Relaxed structures from a DFT study of Mg on Ga's site at the coherent twin boundary on (111) in GaSb (F-43m)

They can include metastable forms and reference structures, such as a clean host or a free molecule. Learned potentials proposed many of the starting structures, and made any amorphous part.

A guest at one site (Ga119MgSb120, charge -1), relaxed in r2SCAN:
240
Lattice="13.009 -7.5107 0 0 15.0215 0 0 0 35.4334" pbc="T T T"
Ga 0.002 0.001 0.002
Ga 4.337 0.001 0.002
Ga 2.169 3.755 0.002
Sb 6.499 -3.751 2.641
Sb 10.824 -3.745 2.613
Sb 8.667 0.004 2.641
Sb 6.522 3.765 2.612
Sb 10.848 3.76 2.641
Sb 0.001 7.503 2.642
Sb 4.337 7.503 2.641
Sb 8.68 7.514 2.642
Sb 2.169 11.246 2.613
Sb 0.01 0.005 2.652
Sb 4.328 0.005 2.652
Sb 2.169 3.745 2.652
Ga 8.669 -5.001 3.522
Ga 12.976 -4.987 3.527
Ga 10.834 -1.25 3.522
Ga 6.497 -1.246 3.534
Ga 4.371 2.523 3.526
Ga 8.679 2.51 3.522
Ga 2.17 6.249 3.534
Ga 6.514 6.26 3.522
Ga 10.851 6.265 3.534
Ga 0.004 10.007 3.522
Ga 4.335 10.007 3.522
Ga 2.169 13.731 3.526
Sb 12.946 -4.971 6.149
Sb 4.401 2.541 6.148
Sb 2.169 13.697 6.148
Sb 6.488 -1.242 6.187
Sb 10.819 -1.233 6.175
Sb 8.7 2.514 6.175
Sb 13.005 2.475 6.175
Sb 2.169 6.239 6.187
Sb 6.528 6.277 6.175
Sb 10.859 6.269 6.187
Sb 4.342 9.986 6.176
Sb 8.646 10.025 6.175
Ga 10.823 -6.225 7.042
Ga 12.972 -2.504 7.042
Ga 6.524 1.285 7.042
Ga 4.376 5.007 7.042
Ga 0.021 12.486 7.042
Ga 4.318 12.486 7.042
Ga 8.659 -2.494 7.056
Mg 2.17 1.252 7.086
Ga 10.842 1.252 7.061
Ga 8.689 5.016 7.056
Ga 2.169 8.745 7.056
Ga 6.506 8.763 7.061
Sb 10.851 -6.25 9.727
Sb 8.671 -2.503 9.733
Sb 13.006 -2.518 9.727
Sb 6.494 1.261 9.727
Sb 10.841 1.251 9.737
Sb 4.339 4.993 9.727
Sb 8.674 5.008 9.733
Sb 2.168 8.76 9.733
Sb 6.504 8.762 9.737
Sb 0.013 12.522 9.728
Sb 4.323 12.522 9.727
Sb 2.168 1.251 9.838
Ga 8.679 -5.011 10.616
Ga 10.846 -1.258 10.616
Ga 6.497 -1.248 10.606
Ga 8.664 2.5 10.616
Ga 2.167 6.25 10.606
Ga 6.497 6.253 10.616
Ga 10.847 6.262 10.606
Ga 0.001 10.021 10.616
Ga 4.334 10.022 10.616
Ga 2.167 -1.242 10.664
Ga 0.008 2.498 10.664
Ga 4.326 2.497 10.663
Sb 8.672 -5.004 13.275
Sb 12.991 -4.997 13.309
Sb 10.838 -1.253 13.275
Sb 6.501 -1.249 13.266
Sb 4.354 2.514 13.309
Sb 8.674 2.507 13.275
Sb 2.168 6.255 13.266
Sb 6.508 6.258 13.275
Sb 10.845 6.261 13.266
Sb 0.002 10.012 13.275
Sb 4.334 10.012 13.275
Sb 2.168 13.749 13.309
Ga 6.501 -3.753 14.153
Ga 10.828 -3.749 14.18
Ga 0 0 14.164
Ga 4.335 0 14.164
Ga 8.669 0.001 14.153
Ga 2.168 3.755 14.164
Ga 6.516 3.762 14.18
Ga 10.843 3.757 14.153
Ga 0 7.507 14.153
Ga 4.335 7.507 14.153
Ga 8.676 7.512 14.153
Ga 2.168 11.252 14.18
Sb 6.503 -3.754 16.813
Sb 10.832 -3.751 16.833
Sb 4.338 -0.001 16.822
Sb 8.671 0.001 16.813
Sb 2.168 3.758 16.822
Sb 6.513 3.76 16.833
Sb 10.842 3.756 16.813
Sb 0 7.509 16.813
Sb 4.336 7.509 16.813
Sb 8.674 7.511 16.813
Sb 13.007 7.509 16.822
Sb 2.168 11.256 16.833
Ga 10.839 -6.259 17.704
Ga 8.665 -2.5 17.708
Ga 13.007 -2.503 17.704
Ga 2.167 1.251 17.701
Ga 6.505 1.252 17.704
Ga 10.84 1.251 17.696
Ga 4.337 5.008 17.704
Ga 8.679 5.011 17.708
Ga 2.168 8.754 17.708
Ga 6.504 8.762 17.696
Ga -0.001 12.516 17.704
Ga 4.336 12.516 17.704
Sb 10.839 -6.259 20.36
Sb 4.337 -2.505 20.36
Sb 8.668 -2.501 20.363
Sb 2.168 1.252 20.358
Sb 6.505 1.252 20.36
Sb 10.841 1.252 20.355
Sb -0.001 5.008 20.36
Sb 4.336 5.008 20.36
Sb 8.676 5.009 20.363
Sb 2.168 8.758 20.363
Sb 6.504 8.762 20.355
Sb -0.001 12.517 20.36
Ga 8.67 -5.007 21.243
Ga 2.167 -1.253 21.242
Ga 6.502 -1.251 21.248
Ga 10.839 -1.251 21.243
Ga -0.001 2.503 21.242
Ga 4.336 2.503 21.242
Ga 8.673 2.504 21.243
Ga 2.167 6.256 21.248
Ga 6.505 6.26 21.243
Ga 10.842 6.26 21.248
Ga -0.001 10.012 21.243
Ga 4.336 10.013 21.243
Sb 8.672 -5.007 23.896
Sb 2.168 -1.252 23.895
Sb 6.503 -1.251 23.9
Sb 10.84 -1.251 23.896
Sb 0 2.504 23.895
Sb 4.337 2.504 23.895
Sb 8.673 2.504 23.896
Sb 2.168 6.258 23.9
Sb 6.505 6.259 23.896
Sb 10.842 6.259 23.9
Sb 0 10.014 23.896
Sb 4.336 10.014 23.896
Ga 10.84 -3.756 24.786
Ga 0.001 0 24.786
Ga 4.334 0.001 24.786
Ga 8.672 0 24.787
Ga 13.008 -0.001 24.787
Ga 2.167 3.753 24.786
Ga 6.504 3.755 24.786
Ga 10.84 3.754 24.787
Ga 4.336 7.51 24.787
Ga 8.672 7.511 24.787
Ga 2.167 11.265 24.786
Ga 6.503 11.265 24.787
Sb 6.505 -3.756 27.457
Sb 10.842 -3.755 27.458
Sb 0.002 0.001 27.456
Sb 4.335 0.001 27.456
Sb 8.674 0.001 27.457
Sb 2.169 3.754 27.456
Sb 6.505 3.756 27.458
Sb 10.842 3.755 27.457
Sb 0 7.511 27.457
Sb 4.337 7.511 27.457
Sb 8.673 7.511 27.457
Sb 2.169 11.266 27.458
Ga 8.674 -5.007 28.348
Ga 2.169 -1.251 28.348
Ga 6.504 -1.25 28.343
Ga 10.842 -1.251 28.348
Ga 0.001 2.504 28.349
Ga 4.337 2.504 28.348
Ga 8.674 2.504 28.348
Ga 2.169 6.258 28.343
Ga 6.506 6.26 28.348
Ga 10.844 6.261 28.343
Ga 0.001 10.015 28.348
Ga 4.338 10.015 28.348
Sb 8.673 -5.007 30.998
Sb 2.168 -1.251 30.998
Sb 10.841 -1.252 30.998
Sb 6.501 -1.25 30.99
Sb 0.001 2.503 30.998
Sb 4.336 2.503 30.998
Sb 8.673 2.504 30.998
Sb 2.168 6.255 30.991
Sb 6.505 6.259 30.998
Sb 10.845 6.261 30.991
Sb 0 10.014 30.998
Sb 4.336 10.014 30.998
Ga 10.842 -6.259 31.884
Ga 4.337 -2.503 31.883
Ga 8.668 -2.5 31.876
Ga 2.169 1.252 31.889
Ga 6.505 1.252 31.883
Ga 10.842 1.252 31.886
Ga 0.001 5.007 31.883
Ga 4.336 5.007 31.884
Ga 8.679 5.011 31.876
Ga 2.169 8.756 31.876
Ga 6.505 8.763 31.886
Ga 0.001 12.519 31.884
Sb 10.844 -6.258 34.534
Sb 4.334 -2.502 34.534
Sb 8.662 -2.497 34.524
Sb 2.169 1.252 34.541
Sb 6.502 1.253 34.534
Sb 10.841 1.252 34.538
Sb 0.001 5.004 34.534
Sb 4.336 5.004 34.534
Sb 8.684 5.014 34.524
Sb 2.169 8.75 34.524
Sb 6.505 8.762 34.538
Sb 0.003 12.52 34.534
Ga 6.501 -3.753 35.423
Ga 10.828 -3.747 35.403
Ga 8.67 0.004 35.423
Ga 6.519 3.763 35.403
Ga 10.847 3.757 35.423
Ga 0 7.506 35.423
Ga 4.338 7.506 35.423
Ga 8.678 7.514 35.423
Ga 2.169 11.251 35.403

A guest at one site (Ga119MgSb120, charge -1), relaxed in r2SCAN:
240
Lattice="13.009 -7.5107 0 0 15.0215 0 0 0 35.4334" pbc="T T T"
Sb 10.837 -3.752 2.634
Sb 0.001 0.001 2.641
Sb 4.336 0.005 2.648
Sb 8.671 0.001 2.641
Sb 13.004 0.002 2.634
Sb 2.173 3.753 2.648
Sb 6.5 3.753 2.648
Sb 10.844 3.759 2.634
Sb 4.336 7.509 2.641
Sb 8.677 7.512 2.634
Sb 2.169 11.261 2.634
Sb 6.503 11.261 2.634
Ga 8.673 -5.007 3.524
Ga 13.004 -5.002 3.521
Ga 6.504 -1.259 3.521
Ga 10.84 -1.25 3.529
Ga 8.679 2.509 3.521
Ga 2.162 6.262 3.521
Ga 6.512 6.262 3.521
Ga 10.843 6.26 3.529
Ga 0 10.015 3.524
Ga 4.337 10.013 3.529
Ga 2.17 13.763 3.521
Ga 4.337 2.504 3.566
Sb 8.672 -5.007 6.173
Sb 13.001 -5.004 6.166
Sb 6.505 -1.26 6.166
Sb 10.842 -1.252 6.18
Sb 4.336 2.504 6.214
Sb 8.68 2.507 6.166
Sb 2.161 6.264 6.166
Sb 6.511 6.264 6.166
Sb 10.839 6.259 6.18
Sb -0.001 10.014 6.173
Sb 4.336 10.015 6.18
Sb 2.167 13.762 6.166
Ga 10.839 -6.257 7.068
Ga 4.336 -2.501 7.072
Ga 8.673 -2.506 7.068
Ga 2.139 1.235 7.068
Ga 6.534 1.235 7.068
Ga 10.843 1.254 7.068
Ga 0.002 5.006 7.072
Ga 4.337 5.041 7.068
Ga 8.671 5.006 7.072
Ga 2.166 8.764 7.068
Ga 6.507 8.764 7.068
Ga 0 12.516 7.068
Sb 4.335 -2.484 9.743
Sb 8.693 -2.525 9.739
Sb 2.093 1.208 9.706
Sb 6.577 1.209 9.706
Sb 10.869 1.243 9.739
Sb 0.016 4.997 9.743
Sb 8.654 4.997 9.743
Sb 12.986 4.986 9.739
Sb 4.336 5.092 9.706
Sb 2.16 8.791 9.739
Sb 6.511 8.791 9.739
Sb 10.811 8.754 9.739
Ga 8.671 -5.008 10.627
Ga 12.987 -5.038 10.604
Ga 6.539 -1.255 10.604
Ga 10.855 -1.261 10.614
Mg 4.335 2.503 10.612
Ga 8.692 2.473 10.604
Ga 13.007 2.503 10.627
Ga 10.824 6.249 10.615
Ga 2.183 6.291 10.604
Ga 6.487 6.291 10.604
Ga 4.335 10.031 10.615
Ga 2.13 13.766 10.604
Sb 8.672 -5.007 13.281
Sb 10.842 -1.253 13.272
Sb 2.176 -1.244 13.268
Sb 6.496 -1.244 13.268
Sb 0.01 2.506 13.268
Sb 8.662 2.506 13.268
Sb 2.171 6.248 13.268
Sb 6.501 6.248 13.268
Sb 10.839 6.258 13.272
Sb 0 10.014 13.281
Sb 4.336 10.016 13.272
Sb 4.336 2.503 13.357
Ga 0.002 0.001 14.148
Ga 8.669 0.001 14.147
Ga 4.336 7.507 14.148
Ga 10.849 -3.76 14.152
Ga 6.502 -3.746 14.152
Ga 4.335 0.015 14.192
Ga 2.18 3.747 14.192
Ga 6.49 3.747 14.192
Ga 10.83 3.751 14.152
Ga 0.008 7.504 14.152
Ga 8.663 7.504 14.152
Ga 2.168 11.276 14.152
Sb 10.841 -3.753 16.814
Sb 0.001 0.001 16.81
Sb 4.336 -0.02 16.842
Sb 8.671 0.001 16.809
Sb 13.007 -0.001 16.814
Sb 2.151 3.765 16.842
Sb 6.521 3.765 16.842
Sb 10.841 3.758 16.814
Sb 4.336 7.509 16.81
Sb 8.675 7.509 16.814
Sb 2.17 11.265 16.814
Sb 6.502 11.265 16.814
Ga 10.842 -6.258 17.694
Ga 8.67 -2.503 17.694
Ga 12.998 -2.498 17.718
Ga 2.168 1.252 17.701
Ga 6.503 1.251 17.7
Ga 10.839 1.253 17.694
Ga 4.336 5.006 17.701
Ga 8.682 5.013 17.718
Ga 2.167 8.76 17.694
Ga 6.504 8.76 17.694
Ga 0.001 12.518 17.694
Ga 4.336 12.505 17.718
Sb 10.842 -6.259 20.354
Sb 8.672 -2.503 20.354
Sb 13.002 -2.5 20.371
Sb 2.167 1.25 20.359
Sb 6.507 1.25 20.359
Sb 10.84 1.252 20.354
Sb 4.336 5.009 20.359
Sb 8.68 5.011 20.371
Sb 2.168 8.761 20.354
Sb 6.505 8.761 20.354
Sb 0.001 12.518 20.354
Sb 4.336 12.509 20.371
Ga 8.672 -5.008 21.238
Ga 13.007 -5.008 21.243
Ga 6.505 -1.253 21.243
Ga 10.834 -1.249 21.247
Ga 4.336 2.503 21.239
Ga 8.673 2.503 21.243
Ga 2.167 6.259 21.243
Ga 6.505 6.259 21.243
Ga 10.847 6.262 21.247
Ga 0 10.014 21.238
Ga 4.336 10.006 21.247
Ga 2.167 13.768 21.243
Sb 8.673 -5.007 23.894
Sb 2.168 -1.252 23.898
Sb 6.506 -1.252 23.897
Sb 10.838 -1.25 23.9
Sb 0 2.503 23.897
Sb 4.337 2.503 23.894
Sb 8.674 2.503 23.897
Sb 2.169 6.26 23.897
Sb 6.505 6.26 23.897
Sb 10.845 6.261 23.9
Sb 0 10.014 23.894
Sb 4.337 10.01 23.9
Ga 6.504 -3.757 24.785
Ga 10.84 -3.755 24.785
Ga 0.002 0.001 24.79
Ga 4.336 -0.001 24.784
Ga 8.671 0.001 24.79
Ga 2.168 3.755 24.784
Ga 6.504 3.755 24.784
Ga 10.842 3.755 24.785
Ga -0.001 7.511 24.785
Ga 4.336 7.508 24.79
Ga 8.673 7.511 24.785
Ga 2.168 11.265 24.785
Sb 6.506 -3.755 27.458
Sb 10.842 -3.755 27.458
Sb 0.002 0.001 27.461
Sb 4.337 0.001 27.457
Sb 8.673 0.001 27.461
Sb 2.17 3.755 27.457
Sb 6.505 3.755 27.457
Sb 10.842 3.755 27.458
Sb 0.001 7.511 27.458
Sb 4.337 7.51 27.461
Sb 8.674 7.511 27.458
Sb 2.169 11.266 27.458
Ga 8.674 -5.007 28.347
Ga 2.171 -1.251 28.347
Ga 6.505 -1.251 28.347
Ga 10.843 -1.251 28.347
Ga 0.002 2.505 28.347
Ga 4.338 2.504 28.347
Ga 8.674 2.505 28.347
Ga 2.169 6.259 28.347
Ga 6.507 6.259 28.347
Ga 10.842 6.259 28.347
Ga 0.002 10.015 28.347
Ga 4.338 10.016 28.347
Sb 8.673 -5.007 30.997
Sb 2.169 -1.251 30.997
Sb 6.504 -1.251 30.997
Sb 10.842 -1.252 30.998
Sb 0.001 2.504 30.997
Sb 4.337 2.503 30.998
Sb 8.672 2.504 30.997
Sb 2.169 6.258 30.997
Sb 6.505 6.258 30.997
Sb 10.84 6.258 30.998
Sb 0 10.014 30.997
Sb 4.337 10.015 30.998
Ga 10.843 -6.258 31.881
Ga 4.337 -2.502 31.885
Ga 8.673 -2.503 31.881
Ga 2.169 1.252 31.885
Ga 6.505 1.252 31.885
Ga 10.841 1.252 31.881
Ga 0.002 5.007 31.885
Ga 4.337 5.007 31.885
Ga 8.673 5.007 31.885
Ga 2.169 8.762 31.881
Ga 6.505 8.762 31.881
Ga 0.002 12.519 31.881
Sb 10.843 -6.258 34.533
Sb 4.336 -2.502 34.537
Sb 8.671 -2.502 34.533
Sb 2.169 1.252 34.538
Sb 6.504 1.252 34.538
Sb 10.839 1.253 34.533
Sb 0.002 5.006 34.537
Sb 4.336 5.006 34.538
Sb 8.671 5.006 34.537
Sb 2.168 8.76 34.533
Sb 6.505 8.76 34.533
Sb 0.002 12.519 34.533
Ga 10.839 -3.753 35.418
Ga 0.001 0 35.424
Ga 4.337 0.002 35.429
Ga 8.673 0 35.424
Ga 13.007 0.001 35.418
Ga 2.17 3.755 35.429
Ga 6.504 3.755 35.429
Ga 10.844 3.758 35.418
Ga 4.337 7.511 35.424
Ga 8.676 7.512 35.418
Ga 2.169 11.263 35.418
Ga 6.505 11.263 35.418

A guest at one site (Ga119MgSb120, charge -1), relaxed in r2SCAN:
240
Lattice="13.009 -7.5107 0 0 15.0215 0 0 0 35.4334" pbc="T T T"
Sb 10.816 -3.746 2.639
Sb 4.336 -0.077 2.609
Sb 0.016 0.009 2.647
Sb 8.657 0.009 2.647
Sb 12.988 0.017 2.639
Sb 2.102 3.794 2.609
Sb 6.572 3.794 2.609
Sb 10.867 3.765 2.639
Sb 4.336 7.492 2.647
Sb 8.694 7.528 2.639
Sb 2.164 11.239 2.639
Sb 6.509 11.239 2.639
Ga 8.673 -5.007 3.517
Ga 12.992 -4.977 3.501
Ga 6.488 -1.282 3.501
Ga 10.826 -1.243 3.516
Mg 4.337 2.504 3.52
Ga 8.692 2.534 3.501
Ga 2.134 6.26 3.501
Ga 6.54 6.26 3.501
Ga 10.856 6.268 3.516
Ga 0.001 10.014 3.517
Ga 4.337 9.997 3.516
Ga 2.185 13.739 3.501
Sb 8.673 -5.007 6.173
Sb 10.84 -1.251 6.175
Sb 2.172 -1.24 6.168
Sb 6.501 -1.24 6.168
Sb 0.012 2.501 6.168
Sb 8.661 2.501 6.168
Sb 2.176 6.25 6.168
Sb 6.497 6.25 6.168
Sb 10.842 6.26 6.175
Sb 0 10.015 6.174
Sb 4.336 10.013 6.175
Sb 4.336 2.504 6.259
Ga 10.85 -6.252 7.053
Ga 4.337 -2.499 7.054
Ga 8.664 -2.498 7.053
Ga 2.182 1.26 7.099
Ga 6.492 1.26 7.098
Ga 10.833 1.259 7.053
Ga 0.005 5.005 7.054
Ga 4.337 4.993 7.098
Ga 8.669 5.005 7.054
Ga 2.168 8.752 7.053
Ga 6.506 8.752 7.053
Ga 0.01 12.523 7.053
Sb 10.84 -6.259 9.733
Sb 4.336 -2.502 9.735
Sb 8.672 -2.504 9.733
Sb 10.84 1.252 9.733
Sb 0.001 5.006 9.735
Sb 8.67 5.006 9.735
Sb 2.167 8.762 9.733
Sb 6.504 8.763 9.733
Sb 0 12.517 9.733
Sb 2.153 1.244 9.766
Sb 6.518 1.244 9.765
Sb 4.336 5.024 9.766
Ga 8.671 -5.008 10.619
Ga 13 -5.005 10.636
Ga 6.505 -1.26 10.636
Ga 10.84 -1.253 10.619
Ga 4.335 2.503 10.619
Ga 8.679 2.506 10.636
Ga 2.161 6.264 10.636
Ga 6.509 6.264 10.636
Ga 10.838 6.258 10.619
Ga -0.001 10.014 10.619
Ga 4.335 10.015 10.619
Ga 2.165 13.762 10.636
Sb 8.673 -5.007 13.276
Sb 13.005 -5.004 13.287
Sb 6.504 -1.257 13.287
Sb 10.84 -1.251 13.276
Sb 4.336 2.504 13.277
Sb 8.677 2.507 13.287
Sb 2.163 6.261 13.287
Sb 6.51 6.262 13.287
Sb 10.842 6.26 13.276
Sb 0 10.015 13.276
Sb 4.336 10.013 13.276
Sb 2.169 13.765 13.287
Ga 10.836 -3.753 14.165
Ga -0.001 0 14.162
Ga 4.336 0.001 14.164
Ga 8.672 0 14.162
Ga 13.004 0.002 14.165
Ga 2.169 3.755 14.164
Ga 6.503 3.755 14.164
Ga 10.844 3.758 14.165
Ga 4.336 7.511 14.162
Ga 8.676 7.513 14.165
Ga 2.168 11.261 14.165
Ga 6.504 11.261 14.165
Sb 10.839 -3.754 16.821
Sb 0 0 16.819
Sb 4.336 0 16.82
Sb 8.673 0 16.819
Sb 13.007 0.002 16.821
Sb 2.168 3.756 16.82
Sb 6.505 3.756 16.82
Sb 10.843 3.757 16.821
Sb 4.336 7.511 16.819
Sb 8.675 7.512 16.821
Sb 2.168 11.264 16.821
Sb 6.505 11.264 16.821
Ga 10.842 -6.258 17.706
Ga 4.336 -2.505 17.703
Ga 8.671 -2.503 17.706
Ga 2.168 1.252 17.704
Ga 6.504 1.252 17.704
Ga 10.839 1.253 17.706
Ga -0.001 5.007 17.703
Ga 4.336 5.007 17.704
Ga 8.673 5.007 17.703
Ga 2.167 8.761 17.706
Ga 6.504 8.761 17.706
Ga 0.001 12.518 17.706
Sb 10.842 -6.258 20.36
Sb 4.336 -2.504 20.357
Sb 8.672 -2.503 20.36
Sb 2.168 1.252 20.359
Sb 6.505 1.252 20.359
Sb 10.84 1.252 20.36
Sb -0.001 5.008 20.357
Sb 4.336 5.007 20.359
Sb 8.673 5.008 20.357
Sb 2.168 8.762 20.36
Sb 6.505 8.762 20.36
Sb 0.001 12.518 20.36
Ga 8.672 -5.007 21.244
Ga 2.169 -1.252 21.244
Ga 6.503 -1.252 21.244
Ga 10.84 -1.252 21.244
Ga 0 2.504 21.244
Ga 4.336 2.503 21.244
Ga 8.672 2.504 21.244
Ga 2.167 6.258 21.244
Ga 6.505 6.258 21.244
Ga 10.84 6.259 21.244
Ga 0 10.014 21.244
Ga 4.336 10.014 21.244
Sb 8.673 -5.007 23.896
Sb 2.17 -1.252 23.895
Sb 6.503 -1.252 23.895
Sb 10.841 -1.252 23.896
Sb 0.001 2.505 23.895
Sb 4.337 2.504 23.896
Sb 8.673 2.505 23.895
Sb 2.167 6.258 23.895
Sb 6.506 6.258 23.895
Sb 10.841 6.259 23.896
Sb 0 10.014 23.896
Sb 4.337 10.014 23.896
Ga 6.504 -3.756 24.787
Ga 10.84 -3.756 24.787
Ga 0.001 0.001 24.782
Ga 4.336 0 24.788
Ga 8.671 0.001 24.782
Ga 2.168 3.755 24.788
Ga 6.504 3.755 24.788
Ga 10.841 3.755 24.787
Ga 0 7.511 24.787
Ga 4.336 7.508 24.782
Ga 8.672 7.511 24.787
Ga 2.168 11.266 24.787
Sb 0.005 0.002 27.45
Sb 8.67 0.002 27.45
Sb 4.337 7.506 27.45
Sb 6.505 -3.756 27.457
Sb 10.842 -3.755 27.457
Sb 4.337 0.001 27.457
Sb 2.17 3.755 27.457
Sb 6.505 3.755 27.457
Sb 10.842 3.756 27.457
Sb 0.001 7.511 27.457
Sb 8.674 7.511 27.457
Sb 2.169 11.266 27.457
Ga 8.674 -5.007 28.349
Ga 2.17 -1.251 28.347
Ga 6.506 -1.251 28.347
Ga 10.837 -1.248 28.339
Ga 0.002 2.504 28.347
Ga 8.674 2.504 28.347
Ga 2.171 6.259 28.347
Ga 6.506 6.259 28.347
Ga 10.848 6.263 28.339
Ga 0.002 10.015 28.349
Ga 4.338 10.008 28.339
Ga 4.338 2.504 28.353
Sb 8.673 -5.008 30.998
Sb 2.171 -1.25 30.995
Sb 6.502 -1.25 30.995
Sb 10.83 -1.246 30.985
Sb 0.003 2.504 30.995
Sb 4.337 2.503 31.002
Sb 8.67 2.504 30.995
Sb 2.169 6.255 30.995
Sb 6.505 6.255 30.995
Sb 10.853 6.265 30.985
Sb 0 10.014 30.998
Sb 4.337 10.001 30.985
Ga 10.845 -6.256 31.883
Ga 8.669 -2.502 31.883
Ga 12.996 -2.496 31.863
Ga 2.17 1.252 31.896
Ga 6.505 1.252 31.896
Ga 10.838 1.255 31.883
Ga 4.337 5.006 31.896
Ga 8.687 5.015 31.863
Ga 2.168 8.758 31.883
Ga 6.507 8.758 31.883
Ga 0.006 12.519 31.883
Ga 4.337 12.502 31.863
Sb 10.847 -6.256 34.535
Sb 8.667 -2.501 34.535
Sb 12.991 -2.494 34.505
Sb 2.177 1.257 34.545
Sb 6.496 1.257 34.545
Sb 10.835 1.255 34.535
Sb 4.337 4.997 34.545
Sb 8.691 5.017 34.505
Sb 2.168 8.755 34.535
Sb 6.505 8.755 34.535
Sb 0.007 12.521 34.535
Sb 4.337 12.497 34.505
Ga 10.837 -3.749 35.417
Ga 0.009 0.005 35.426
Ga 4.337 -0.04 35.419
Ga 8.665 0.005 35.427
Ga 13.003 0.001 35.417
Ga 2.134 3.776 35.419
Ga 6.54 3.775 35.419
Ga 10.846 3.762 35.417
Ga 4.337 7.501 35.427
Ga 8.681 7.511 35.417
Ga 2.172 11.259 35.417
Ga 6.502 11.259 35.417
